Relaxed surfaces of Pd13Te3 (Fd-3m)

Miller indices refer to the conventional cell with roughly a = 12.7 Å. A slab's termination, or an adsorbate's site, needn't be the most stable one. Unless it was free, the lattice is the bulk crystal's, which may come from another functional.

A (110) slab with Pd12Te8 beyond the crystal's formula (64 Pd and 20 Te atoms), relaxed in r2SCAN:
84
Lattice="9.0424 0 0 0 12.7878 0 0 0 27.8436" pbc="T T F"
Te 2.261 3.289 7.634
Te 6.782 9.499 7.634
Te 0 0 9.322
Te 4.521 0 9.322
Pd 4.544 3.331 9.257
Pd 9.02 3.331 9.257
Te 6.782 4.712 9.336
Te 2.261 8.076 9.336
Pd 0.023 9.457 9.257
Pd 4.498 9.457 9.257
Pd 2.261 1.449 9.512
Pd 6.782 1.499 9.493
Pd 0 6.394 9.482
Pd 4.521 6.394 9.482
Pd 2.261 11.289 9.493
Pd 6.782 11.338 9.512
Pd 2.261 4.907 9.575
Pd 6.782 7.881 9.575
Pd 0.048 1.584 11.479
Pd 4.473 1.584 11.479
Pd 6.782 6.127 11.525
Pd 2.261 6.661 11.525
Pd 4.569 11.204 11.479
Pd 8.995 11.204 11.479
Pd 6.782 3.245 11.604
Pd 2.261 9.542 11.604
Te 2.261 3.141 11.695
Te 6.782 9.647 11.695
Pd 0.165 4.782 11.786
Pd 4.356 4.782 11.786
Pd 4.687 8.006 11.786
Pd 8.877 8.006 11.786
Pd 6.782 0.089 11.895
Pd 2.261 12.699 11.895
Pd 0 0 13.922
Pd 4.521 0 13.922
Te 6.782 1.634 13.922
Pd 2.261 1.77 13.922
Pd 4.685 3.038 13.922
Pd 8.879 3.038 13.922
Pd 2.261 4.844 13.922
Pd 6.782 4.886 13.922
Te 0 6.394 13.922
Te 4.521 6.394 13.922
Pd 2.261 7.902 13.922
Pd 6.782 7.943 13.922
Pd 0.163 9.75 13.922
Pd 4.358 9.75 13.922
Pd 6.782 11.018 13.922
Te 2.261 11.154 13.922
Pd 6.782 0.089 15.949
Pd 2.261 12.699 15.949
Te 2.261 3.141 16.148
Pd 0.165 4.782 16.058
Pd 4.356 4.782 16.058
Pd 4.687 8.006 16.058
Pd 8.877 8.006 16.058
Te 6.782 9.647 16.148
Pd 6.782 3.245 16.239
Pd 2.261 9.542 16.239
Pd 6.782 6.127 16.319
Pd 2.261 6.661 16.319
Pd 0.048 1.584 16.364
Pd 4.473 1.584 16.364
Pd 4.569 11.204 16.364
Pd 8.995 11.204 16.364
Pd 2.261 1.449 18.331
Pd 2.261 4.907 18.269
Pd 6.782 7.881 18.269
Pd 6.782 11.338 18.331
Pd 6.782 1.499 18.35
Pd 0 6.394 18.361
Pd 4.521 6.394 18.361
Pd 2.261 11.289 18.35
Te 0 0 18.522
Te 4.521 0 18.522
Te 6.782 4.712 18.507
Te 2.261 8.076 18.507
Pd 4.544 3.331 18.586
Pd 9.02 3.331 18.586
Pd 0.023 9.457 18.586
Pd 4.498 9.457 18.586
Te 2.261 3.289 20.209
Te 6.782 9.499 20.209

A (110) slab with Pd10Te8 beyond the crystal's formula (62 Pd and 20 Te atoms), relaxed in r2SCAN:
82
Lattice="9.0424 0 0 0 12.7878 0 0 0 27.8436" pbc="T T F"
Te 2.208 3.359 7.707
Te 6.834 9.429 7.707
Te 4.521 0 9.348
Pd 8.983 3.301 9.31
Pd 4.485 3.388 9.295
Pd 4.558 9.4 9.295
Pd 0.06 9.487 9.31
Te 0 0 9.357
Te 6.742 4.716 9.369
Te 2.301 8.072 9.369
Pd 2.259 1.464 9.529
Pd 6.759 1.507 9.509
Pd 2.112 5.121 9.52
Pd 4.521 6.394 9.5
Pd 6.93 7.667 9.52
Pd 2.283 11.281 9.509
Pd 6.783 11.324 9.529
Pd 0.045 1.567 11.517
Pd 4.462 1.6 11.487
Pd 4.58 11.188 11.487
Pd 8.997 11.22 11.517
Pd 6.791 3.236 11.633
Pd 6.734 6.103 11.575
Pd 2.309 6.685 11.575
Pd 2.251 9.552 11.633
Te 2.204 3.183 11.679
Pd 0.158 4.883 11.695
Pd 8.884 7.905 11.695
Te 6.838 9.605 11.679
Pd 4.329 4.763 11.789
Pd 4.713 8.025 11.789
Pd 6.762 0.086 11.908
Pd 2.28 12.702 11.908
Pd 0 0 13.922
Pd 4.521 0 13.922
Te 6.816 1.644 13.922
Pd 2.27 1.798 13.922
Pd 4.699 3.029 13.922
Pd 8.894 3.098 13.922
Pd 2.242 4.85 13.922
Pd 6.78 4.874 13.922
Te 0 6.394 13.922
Te 4.521 6.394 13.922
Pd 2.262 7.914 13.922
Pd 6.8 7.938 13.922
Pd 0.149 9.69 13.922
Pd 4.344 9.759 13.922
Pd 6.773 10.99 13.922
Te 2.226 11.144 13.922
Pd 6.762 0.086 15.936
Pd 2.28 12.702 15.936
Pd 4.329 4.763 16.055
Pd 0.158 4.883 16.149
Pd 8.884 7.905 16.149
Pd 4.713 8.025 16.055
Te 2.204 3.183 16.164
Pd 6.791 3.236 16.211
Pd 2.251 9.552 16.211
Te 6.838 9.605 16.164
Pd 0.045 1.567 16.327
Pd 6.734 6.103 16.269
Pd 2.309 6.685 16.269
Pd 8.997 11.22 16.327
Pd 4.462 1.6 16.356
Pd 4.58 11.188 16.356
Pd 2.259 1.464 18.315
Pd 6.759 1.507 18.334
Pd 2.112 5.121 18.324
Pd 4.521 6.394 18.344
Pd 6.93 7.667 18.324
Pd 2.283 11.281 18.334
Pd 6.783 11.324 18.315
Te 0 0 18.487
Te 4.521 0 18.496
Pd 8.983 3.301 18.533
Pd 4.485 3.388 18.549
Te 6.742 4.716 18.475
Te 2.301 8.072 18.475
Pd 4.558 9.4 18.549
Pd 0.06 9.487 18.533
Te 2.208 3.359 20.137
Te 6.834 9.429 20.137

A (110) slab with Pd12Te6 beyond the crystal's formula (64 Pd and 18 Te atoms), relaxed in r2SCAN:
82
Lattice="9.0424 0 0 0 12.7878 0 0 0 27.8436" pbc="T T F"
Te 2.261 3.274 7.677
Te 2.261 7.686 9.116
Te 6.782 4.673 9.229
Pd 4.537 3.298 9.263
Pd 9.027 3.298 9.263
Te 4.545 12.704 9.335
Te 9.019 12.704 9.335
Pd 6.782 1.404 9.431
Pd 2.261 1.393 9.504
Pd 4.671 6.42 9.45
Pd 8.893 6.42 9.45
Pd 6.782 8.248 9.547
Pd 0.307 9.335 9.536
Pd 4.214 9.335 9.536
Pd 2.261 4.981 9.561
Pd 6.782 11.163 9.564
Pd 2.261 11.281 9.617
Pd 6.782 6.179 11.354
Pd 0.051 1.564 11.461
Pd 4.47 1.564 11.461
Pd 6.782 3.261 11.471
Pd 2.261 6.75 11.544
Pd 4.574 11.196 11.527
Pd 8.989 11.196 11.527
Te 2.261 3.127 11.702
Pd 0.174 4.824 11.748
Pd 4.347 4.824 11.748
Te 6.782 9.619 11.692
Pd 4.693 7.988 11.84
Pd 8.871 7.988 11.84
Pd 2.261 9.573 11.825
Pd 6.782 0.102 11.872
Pd 2.261 12.705 11.957
Pd 6.782 4.933 13.762
Pd 0 0 13.922
Pd 4.521 0 13.922
Te 6.782 1.641 13.871
Pd 4.685 3.054 13.855
Pd 8.878 3.054 13.855
Pd 2.261 4.848 13.895
Te 0 6.394 13.922
Te 4.521 6.394 13.922
Pd 6.782 7.94 13.949
Pd 6.782 11.022 13.893
Pd 2.261 1.766 13.951
Pd 0.164 9.734 13.989
Pd 4.357 9.734 13.989
Te 2.261 11.147 13.973
Pd 2.261 7.855 14.081
Pd 6.782 0.083 15.887
Pd 6.782 3.215 16.018
Pd 0.171 4.8 16.003
Pd 4.35 4.8 16.003
Pd 2.261 12.685 15.972
Pd 4.695 7.963 16.096
Pd 8.868 7.963 16.096
Te 6.782 9.661 16.142
Te 2.261 3.169 16.151
Pd 0.053 1.592 16.317
Pd 4.468 1.592 16.317
Pd 6.782 6.038 16.3
Pd 2.261 9.527 16.373
Pd 4.572 11.223 16.383
Pd 8.991 11.223 16.383
Pd 2.261 6.609 16.49
Pd 6.782 1.507 18.227
Pd 2.261 1.625 18.28
Pd 4.828 3.453 18.307
Pd 8.735 3.453 18.307
Pd 2.261 4.54 18.297
Pd 6.782 7.807 18.282
Pd 6.782 11.395 18.339
Pd 0.15 6.368 18.393
Pd 4.372 6.368 18.393
Pd 2.261 11.384 18.412
Te 0.023 0.084 18.508
Te 4.498 0.084 18.508
Te 2.261 8.115 18.614
Pd 0.016 9.49 18.581
Pd 4.505 9.49 18.581
Te 6.782 5.102 18.728
Te 6.782 9.514 20.166

A (110) slab with Pd8Te8 beyond the crystal's formula (60 Pd and 20 Te atoms), relaxed in r2SCAN:
80
Lattice="9.0424 0 0 0 12.7878 0 0 0 27.8436" pbc="T T F"
Te 7.768 9.173 7.79
Te 2.966 4.159 8.091
Pd 1.612 6.179 9.042
Pd 8.129 6.957 9.145
Te 0.533 0.028 9.441
Pd 2.756 1.628 9.375
Pd 5.061 3.201 9.416
Pd 0.673 3.449 9.359
Pd 4.519 5.988 9.407
Pd 7.239 11.28 9.407
Te 5.088 0.225 9.476
Pd 7.401 1.529 9.509
Te 7.323 4.446 9.464
Pd 5.881 8.61 9.51
Pd 0.685 9.222 9.497
Te 3.189 8.284 9.592
Pd 6.71 6.184 11.327
Pd 4.774 11.098 11.378
Pd 0.083 11.232 11.511
Pd 2.483 12.616 11.525
Pd 0.237 1.59 11.617
Pd 2.38 6.578 11.569
Pd 4.551 1.606 11.654
Te 2.31 3.196 11.663
Pd 0.179 4.901 11.733
Pd 8.952 7.857 11.722
Pd 2.296 9.534 11.747
Te 6.986 9.677 11.75
Pd 6.896 3.148 11.758
Pd 4.468 4.702 11.848
Pd 6.882 0.104 11.893
Pd 4.746 8.016 11.875
Te 2.228 11.316 13.737
Pd 2.277 1.736 13.825
Pd 6.771 4.977 13.825
Pd 0 0 13.922
Pd 4.521 0 13.922
Pd 8.847 3.092 13.939
Pd 2.223 4.775 13.914
Te 0 6.394 13.922
Te 4.521 6.394 13.922
Pd 6.82 8.013 13.93
Pd 0.196 9.696 13.905
Pd 4.299 9.799 13.854
Pd 4.743 2.989 13.99
Pd 2.272 7.811 14.019
Pd 6.766 11.052 14.019
Te 6.814 1.472 14.107
Pd 4.297 4.772 15.969
Pd 4.575 8.086 15.995
Pd 2.161 12.684 15.951
Te 2.056 3.111 16.094
Pd 6.746 3.254 16.097
Pd 0.091 4.931 16.121
Pd 8.864 7.887 16.111
Pd 2.147 9.64 16.086
Te 6.733 9.592 16.18
Pd 4.491 11.182 16.19
Pd 8.806 11.198 16.227
Pd 6.559 0.172 16.319
Pd 8.959 1.556 16.333
Pd 6.663 6.21 16.274
Pd 4.269 1.69 16.465
Pd 2.332 6.604 16.517
Pd 8.357 3.565 18.347
Pd 3.161 4.177 18.334
Te 5.853 4.504 18.252
Pd 1.641 11.259 18.335
Pd 1.803 1.508 18.437
Pd 4.524 6.8 18.436
Te 1.719 8.342 18.38
Pd 3.981 9.587 18.427
Te 3.954 12.563 18.368
Te 8.509 12.76 18.403
Pd 8.369 9.338 18.485
Pd 6.287 11.16 18.468
Pd 0.913 5.831 18.699
Pd 7.43 6.609 18.802
Te 6.077 8.629 19.753
Te 1.275 3.615 20.053

A (110) slab with Pd10Te6 beyond the crystal's formula (62 Pd and 18 Te atoms), relaxed in r2SCAN:
80
Lattice="9.0424 0 0 0 12.7878 0 0 0 27.8436" pbc="T T F"
Te 2.261 3.216 7.689
Te 2.261 7.374 8.77
Te 6.782 4.638 9.227
Pd 4.53 3.253 9.25
Pd 9.033 3.253 9.25
Te 4.558 0.02 9.384
Te 9.006 0.02 9.384
Pd 6.782 1.533 9.437
Pd 2.261 1.384 9.537
Pd 4.663 6.342 9.466
Pd 8.9 6.342 9.466
Pd 6.782 8.124 9.476
Pd 2.261 4.856 9.628
Pd 0.599 9.147 9.608
Pd 3.922 9.147 9.608
Pd 2.261 11.345 9.711
Pd 6.782 6.15 11.375
Pd 2.261 6.853 11.387
Te 6.782 9.699 11.439
Pd 0.042 1.609 11.507
Pd 4.479 1.609 11.507
Pd 4.563 11.174 11.45
Pd 9 11.174 11.45
Pd 6.782 3.3 11.553
Pd 6.782 0.05 11.709
Pd 0.223 4.834 11.786
Pd 4.299 4.834 11.786
Pd 4.728 7.987 11.846
Pd 8.835 7.987 11.846
Te 2.261 3.074 11.877
Pd 2.261 9.63 11.909
Pd 2.261 12.744 12.054
Te 6.782 1.599 13.742
Pd 6.782 11.006 13.709
Pd 6.782 4.973 13.837
Pd 6.782 7.981 13.834
Pd 0 0 13.922
Pd 4.521 0 13.922
Pd 4.695 3.046 13.91
Pd 8.868 3.046 13.91
Te 0 6.394 13.922
Te 4.521 6.394 13.922
Pd 0.174 9.742 13.933
Pd 4.347 9.742 13.933
Pd 2.261 4.807 14.01
Pd 2.261 7.815 14.006
Pd 2.261 1.782 14.134
Te 2.261 11.189 14.102
Pd 6.782 0.044 15.79
Pd 6.782 3.158 15.934
Pd 0.207 4.801 15.998
Pd 4.314 4.801 15.998
Te 6.782 9.714 15.967
Pd 4.744 7.954 16.058
Pd 8.82 7.954 16.058
Pd 2.261 12.738 16.134
Pd 2.261 9.488 16.291
Pd 4.564 11.179 16.337
Pd 9 11.179 16.337
Pd 0.042 1.614 16.393
Pd 4.479 1.614 16.393
Te 2.261 3.089 16.405
Pd 6.782 5.935 16.457
Pd 2.261 6.638 16.468
Pd 6.782 1.443 18.133
Pd 5.12 3.64 18.235
Pd 8.443 3.64 18.235
Pd 6.782 7.932 18.216
Pd 6.782 11.404 18.307
Pd 2.261 4.664 18.368
Pd 0.142 6.446 18.378
Pd 4.379 6.446 18.378
Pd 2.261 11.255 18.406
Te 0.036 12.768 18.46
Te 4.485 12.768 18.46
Te 2.261 8.15 18.616
Pd 0.009 9.535 18.593
Pd 4.512 9.535 18.593
Te 6.782 5.414 19.074
Te 6.782 9.572 20.154

A (110) slab with PdTe5 beyond the crystal's formula (66 Pd and 20 Te atoms), relaxed in r2SCAN:
86
Lattice="9.0424 0 0 0 12.7878 0 0 0 27.8436" pbc="T T F"
Te 3.48 3.298 7.79
Te 8.902 1.72 8.046
Te 8.275 10.132 7.983
Te 6.848 5.739 8.419
Te 2.356 7.265 8.545
Te 4.35 0.021 9.141
Pd 6.835 8.299 9.322
Pd 6.649 1.421 9.393
Pd 2.154 1.637 9.365
Pd 6.267 11.045 9.386
Pd 8.798 12.333 9.378
Pd 5.336 3.775 9.47
Pd 8.305 3.775 9.494
Pd 2.151 4.667 9.514
Pd 0.02 6.521 9.509
Pd 4.583 6.463 9.521
Pd 3.915 9.202 9.593
Pd 0.896 9.149 9.658
Pd 2.274 11.418 9.687
Pd 6.815 5.979 11.149
Pd 0.015 1.668 11.227
Pd 2.27 6.931 11.228
Pd 4.443 1.596 11.256
Pd 4.539 11.307 11.497
Te 6.717 9.674 11.629
Pd 6.892 0.037 11.691
Pd 9.019 10.982 11.653
Te 2.235 3.061 11.78
Pd 6.762 3.182 11.752
Pd 0.276 4.918 11.779
Pd 4.272 4.856 11.792
Pd 4.736 7.979 11.868
Pd 8.834 8.042 11.901
Pd 2.38 9.657 11.953
Pd 2.137 12.784 11.955
Pd 8.849 3.052 13.742
Te 6.768 1.522 13.792
Pd 4.657 2.988 13.81
Pd 6.774 5.013 13.839
Pd 6.817 11.055 13.801
Pd 0 0 13.922
Pd 4.521 0 13.922
Pd 2.267 4.791 13.923
Te 0 6.394 13.922
Te 4.521 6.394 13.922
Pd 6.776 7.996 13.92
Pd 2.226 1.733 14.042
Pd 2.269 7.775 14.005
Pd 4.385 9.8 14.033
Pd 0.194 9.736 14.102
Te 2.274 11.266 14.051
Pd 6.905 0.004 15.888
Pd 6.663 3.131 15.891
Pd 0.208 4.746 15.943
Pd 4.306 4.809 15.976
Pd 4.771 7.932 16.052
Pd 8.766 7.87 16.065
Pd 2.28 9.606 16.092
Te 6.807 9.727 16.064
Pd 0.024 1.806 16.19
Te 2.326 3.114 16.215
Pd 2.15 12.75 16.153
Pd 4.503 1.481 16.346
Pd 6.772 5.857 16.615
Pd 9.028 11.12 16.617
Pd 4.599 11.192 16.587
Pd 2.227 6.809 16.695
Pd 6.769 1.37 18.157
Pd 8.146 3.639 18.186
Pd 5.128 3.586 18.251
Pd 4.459 6.325 18.322
Pd 9.022 6.267 18.335
Pd 6.892 8.12 18.33
Pd 0.737 9.013 18.35
Pd 3.707 9.013 18.374
Pd 0.244 0.455 18.466
Pd 2.775 1.743 18.457
Pd 2.207 4.489 18.522
Pd 6.888 11.151 18.479
Pd 2.393 11.367 18.451
Te 4.693 12.766 18.703
Te 6.687 5.523 19.299
Te 2.194 7.049 19.424
Te 0.14 11.068 19.798
Te 0.767 2.656 19.86
Te 5.563 9.49 20.053

A (110) slab with OH added as an adsorbate (1 H, 1 O, 52 Pd and 12 Te atoms), relaxed in RPBE with the first 32 atoms held:
66
Lattice="9.1971 0 0 0 13.0067 0 0 0 21.3754" pbc="T T F"
Te 6.898 1.507 5.774
Te 2.299 11.499 5.774
Pd 4.823 3.109 5.947
Pd 8.973 3.109 5.947
Te 0 6.503 5.895
Te 4.599 6.503 5.895
Pd 0.225 9.898 5.947
Pd 4.374 9.898 5.947
Pd 0 0 5.962
Pd 4.599 0 5.962
Pd 2.299 1.83 6.024
Pd 2.299 4.87 6.024
Pd 6.898 5.055 5.955
Pd 2.299 7.951 5.955
Pd 6.898 8.137 6.024
Pd 6.898 11.177 6.024
Pd 6.898 0.14 7.992
Pd 2.299 12.867 7.992
Pd 0.119 4.878 8.07
Pd 4.479 4.878 8.07
Pd 4.718 8.129 8.07
Pd 9.078 8.129 8.07
Te 2.299 3.252 8.189
Pd 6.898 3.252 8.189
Pd 2.299 9.755 8.189
Te 6.898 9.755 8.189
Pd 0.119 1.626 8.308
Pd 4.479 1.626 8.308
Pd 4.718 11.381 8.308
Pd 9.078 11.381 8.308
Pd 6.898 6.364 8.387
Pd 2.299 6.643 8.387
Pd 6.877 1.463 10.412
Pd 4.76 3.395 10.422
Pd 8.976 3.389 10.41
Pd 4.563 6.491 10.413
Pd 9.187 6.495 10.415
Pd 4.406 9.626 10.445
Te 4.581 0.019 10.494
Te 9.176 0.015 10.49
Te 6.872 4.868 10.476
Te 2.291 8.148 10.498
Pd 0.168 9.628 10.461
Pd 2.285 11.557 10.452
Pd 2.279 1.635 10.571
Pd 2.265 4.651 10.576
Pd 6.878 8.305 10.557
Pd 6.947 11.329 10.601
Pd 0.054 1.696 12.597
Pd 4.414 1.707 12.597
Pd 6.835 3.298 12.636
Pd 6.838 6.253 12.627
Pd 2.228 6.659 12.6
Pd 2.248 9.599 12.644
Pd 4.701 11.405 12.576
Pd 8.963 8.042 12.749
Pd 8.92 11.427 12.67
Pd 0.08 4.871 12.758
Pd 4.399 4.899 12.761
Pd 4.702 8.037 12.762
Pd 6.813 0.344 12.883
Te 6.812 9.642 12.909
Pd 2.293 12.957 12.92
Te 2.245 3.346 12.97
O 1.519 11.265 14.028
H 1.388 11.309 14.989

A (110) slab with OH added as an adsorbate (1 H, 1 O, 52 Pd and 12 Te atoms), relaxed in RPBE with the first 32 atoms held:
66
Lattice="9.1971 0 0 0 13.0067 0 0 0 21.3754" pbc="T T F"
Te 6.898 1.507 5.774
Te 2.299 11.499 5.774
Pd 4.823 3.109 5.947
Pd 8.973 3.109 5.947
Te 0 6.503 5.895
Te 4.599 6.503 5.895
Pd 0.225 9.898 5.947
Pd 4.374 9.898 5.947
Pd 0 0 5.962
Pd 4.599 0 5.962
Pd 2.299 1.83 6.024
Pd 2.299 4.87 6.024
Pd 6.898 5.055 5.955
Pd 2.299 7.951 5.955
Pd 6.898 8.137 6.024
Pd 6.898 11.177 6.024
Pd 6.898 0.14 7.992
Pd 2.299 12.867 7.992
Pd 0.119 4.878 8.07
Pd 4.479 4.878 8.07
Pd 4.718 8.129 8.07
Pd 9.078 8.129 8.07
Te 2.299 3.252 8.189
Pd 6.898 3.252 8.189
Pd 2.299 9.755 8.189
Te 6.898 9.755 8.189
Pd 0.119 1.626 8.308
Pd 4.479 1.626 8.308
Pd 4.718 11.381 8.308
Pd 9.078 11.381 8.308
Pd 6.898 6.364 8.387
Pd 2.299 6.643 8.387
Pd 4.775 3.382 10.447
Pd 9.021 3.382 10.447
Pd 4.607 6.51 10.415
Pd 9.189 6.51 10.415
Pd 0.186 9.619 10.418
Pd 4.412 9.619 10.418
Pd 2.299 11.545 10.411
Pd 6.898 1.455 10.45
Te 6.898 4.859 10.495
Te 2.299 8.149 10.469
Te 0.007 12.991 10.488
Te 4.592 12.991 10.488
Pd 2.299 1.68 10.567
Pd 2.299 4.697 10.568
Pd 6.898 8.353 10.568
Pd 6.898 11.378 10.623
Pd 0.147 1.582 12.601
Pd 4.452 1.582 12.601
Pd 6.898 3.431 12.639
Pd 6.898 6.354 12.596
Pd 2.299 6.756 12.616
Pd 2.299 9.719 12.63
Pd 4.709 11.309 12.605
Pd 9.086 11.309 12.605
Pd 0.176 4.958 12.756
Pd 4.423 4.958 12.756
Pd 4.734 8.125 12.755
Pd 9.062 8.125 12.755
Pd 6.898 0.059 12.919
Te 2.299 3.338 12.914
Pd 2.299 12.696 12.867
Te 6.898 9.651 12.964
O 6.898 1.79 14.113
H 6.898 1.744 15.083

A (110) slab with OH added as an adsorbate (1 H, 1 O, 52 Pd and 12 Te atoms), relaxed in RPBE with the first 32 atoms held:
66
Lattice="9.1971 0 0 0 13.0067 0 0 0 21.3754" pbc="T T F"
Pd 6.898 0.242 5.973
Te 2.299 3.333 6.003
Te 6.898 9.674 6.003
Pd 2.299 12.765 5.973
Pd 0.156 4.904 6.069
Pd 4.443 4.904 6.069
Pd 4.754 8.103 6.069
Pd 9.041 8.103 6.069
Pd 6.898 3.3 6.218
Pd 2.299 9.707 6.218
Pd 0.134 1.614 6.259
Pd 4.464 1.614 6.259
Pd 6.898 6.295 6.254
Pd 2.299 6.711 6.254
Pd 4.733 11.393 6.259
Pd 9.063 11.393 6.259
Te 0 0 8.387
Te 4.599 0 8.387
Pd 6.898 1.457 8.387
Pd 2.299 1.626 8.387
Pd 4.796 3.391 8.387
Pd 9 3.391 8.387
Pd 2.299 4.709 8.387
Te 6.898 4.878 8.387
Pd 0 6.503 8.387
Pd 4.599 6.503 8.387
Te 2.299 8.129 8.387
Pd 6.898 8.298 8.387
Pd 0.198 9.615 8.387
Pd 4.401 9.615 8.387
Pd 6.898 11.381 8.387
Pd 2.299 11.549 8.387
Pd 6.902 6.434 10.422
Pd 2.287 6.545 10.441
Pd 4.423 1.647 10.549
Pd 0.198 1.65 10.535
Pd 6.894 3.26 10.536
Pd 4.799 11.416 10.541
Pd 8.997 11.408 10.547
Te 6.898 9.713 10.602
Te 2.301 3.345 10.656
Pd 2.299 9.838 10.702
Pd 4.64 8.094 10.801
Pd 9.152 8.091 10.827
Pd 4.566 4.855 10.914
Pd 2.293 12.794 10.913
Pd 0.023 4.82 10.952
Pd 6.908 0.457 11.146
Pd 2.26 1.794 12.832
Pd 6.905 5.086 12.826
Pd 2.299 7.974 12.837
Pd 6.883 8.139 12.797
Pd 6.897 11.155 12.837
Pd 8.387 2.688 12.877
Pd 2.219 5.025 12.884
Pd 0.162 9.846 12.933
Pd 4.428 9.847 12.916
Pd 0.128 12.945 12.874
Pd 4.49 12.93 12.889
Pd 5.452 2.7 12.952
Te 4.597 6.564 12.992
Te 9.185 6.557 13.034
Te 2.291 11.339 13.099
Te 6.931 0.659 13.837
O 3.504 3.255 13.948
H 3.459 3.076 14.904

A (110) slab (52 Pd and 12 Te atoms), relaxed in RPBE with the first 32 atoms held:
64
Lattice="9.1971 0 0 0 13.0067 0 0 0 21.3754" pbc="T T F"
Pd 6.898 0.242 5.973
Te 2.299 3.333 6.003
Te 6.898 9.674 6.003
Pd 2.299 12.765 5.973
Pd 0.156 4.904 6.069
Pd 4.443 4.904 6.069
Pd 4.754 8.103 6.069
Pd 9.041 8.103 6.069
Pd 6.898 3.3 6.218
Pd 2.299 9.707 6.218
Pd 0.134 1.614 6.259
Pd 4.464 1.614 6.259
Pd 6.898 6.295 6.254
Pd 2.299 6.711 6.254
Pd 4.733 11.393 6.259
Pd 9.063 11.393 6.259
Te 0 0 8.387
Te 4.599 0 8.387
Pd 6.898 1.457 8.387
Pd 2.299 1.626 8.387
Pd 4.796 3.391 8.387
Pd 9 3.391 8.387
Pd 2.299 4.709 8.387
Te 6.898 4.878 8.387
Pd 0 6.503 8.387
Pd 4.599 6.503 8.387
Te 2.299 8.129 8.387
Pd 6.898 8.298 8.387
Pd 0.198 9.615 8.387
Pd 4.401 9.615 8.387
Pd 6.898 11.381 8.387
Pd 2.299 11.549 8.387
Pd 6.897 6.431 10.422
Pd 2.297 6.555 10.425
Pd 0.183 1.644 10.53
Pd 4.415 1.645 10.529
Pd 6.897 3.262 10.53
Te 6.897 9.711 10.614
Pd 4.799 11.415 10.551
Pd 8.995 11.414 10.552
Te 2.298 3.338 10.651
Pd 2.299 9.835 10.717
Pd 4.641 8.086 10.829
Pd 9.152 8.088 10.83
Pd 0.026 4.828 10.95
Pd 4.569 4.829 10.948
Pd 2.299 12.791 10.913
Pd 6.898 0.439 11.122
Pd 2.299 1.896 12.793
Pd 2.297 4.979 12.81
Pd 6.896 5.089 12.824
Pd 2.299 7.948 12.846
Pd 6.896 8.137 12.799
Pd 6.898 11.177 12.836
Pd 5.369 2.726 12.874
Pd 8.427 2.727 12.873
Pd 0.176 9.854 12.926
Pd 4.422 9.855 12.923
Pd 0.134 12.975 12.892
Pd 4.465 12.975 12.893
Te 4.595 6.533 13.04
Te 9.196 6.537 13.039
Te 2.299 11.359 13.108
Te 6.898 0.739 13.793

A (110) slab with C added as an adsorbate (1 C, 52 Pd and 12 Te atoms), relaxed in RPBE with the first 32 atoms held:
65
Lattice="9.1971 0 0 0 13.0067 0 0 0 21.3754" pbc="T T F"
Te 6.898 1.507 5.774
Te 2.299 11.499 5.774
Pd 4.823 3.109 5.947
Pd 8.973 3.109 5.947
Te 0 6.503 5.895
Te 4.599 6.503 5.895
Pd 0.225 9.898 5.947
Pd 4.374 9.898 5.947
Pd 0 0 5.962
Pd 4.599 0 5.962
Pd 2.299 1.83 6.024
Pd 2.299 4.87 6.024
Pd 6.898 5.055 5.955
Pd 2.299 7.951 5.955
Pd 6.898 8.137 6.024
Pd 6.898 11.177 6.024
Pd 6.898 0.14 7.992
Pd 2.299 12.867 7.992
Pd 0.119 4.878 8.07
Pd 4.479 4.878 8.07
Pd 4.718 8.129 8.07
Pd 9.078 8.129 8.07
Te 2.299 3.252 8.189
Pd 6.898 3.252 8.189
Pd 2.299 9.755 8.189
Te 6.898 9.755 8.189
Pd 0.119 1.626 8.308
Pd 4.479 1.626 8.308
Pd 4.718 11.381 8.308
Pd 9.078 11.381 8.308
Pd 6.898 6.364 8.387
Pd 2.299 6.643 8.387
Te 4.599 0 10.447
Pd 6.897 1.45 10.407
Pd 8.968 3.394 10.434
Te 6.784 4.793 10.443
Pd 4.599 6.503 10.386
Te 2.413 8.213 10.443
Pd 0.23 9.612 10.434
Pd 2.3 11.557 10.407
Te 0 0 10.534
Pd 2.273 1.648 10.519
Pd 4.709 3.313 10.502
Pd 4.488 9.694 10.502
Pd 6.924 11.358 10.519
Pd 2.292 4.642 10.57
Pd 0 6.503 10.576
Pd 6.905 8.364 10.57
Pd 0.133 1.676 12.641
Pd 6.841 3.227 12.625
Pd 7.114 6.298 12.623
C 0 6.503 12.603
Pd 2.083 6.708 12.623
Pd 2.357 9.78 12.625
Pd 9.064 11.331 12.641
Pd 4.499 1.479 12.661
Pd 4.423 5.025 12.745
Pd 4.774 7.981 12.745
Pd 4.698 11.528 12.661
Pd 6.964 0.242 12.866
Pd 0.154 4.591 12.944
Pd 9.043 8.416 12.944
Pd 2.233 12.765 12.866
Te 2.463 3.193 12.951
Te 6.734 9.813 12.951
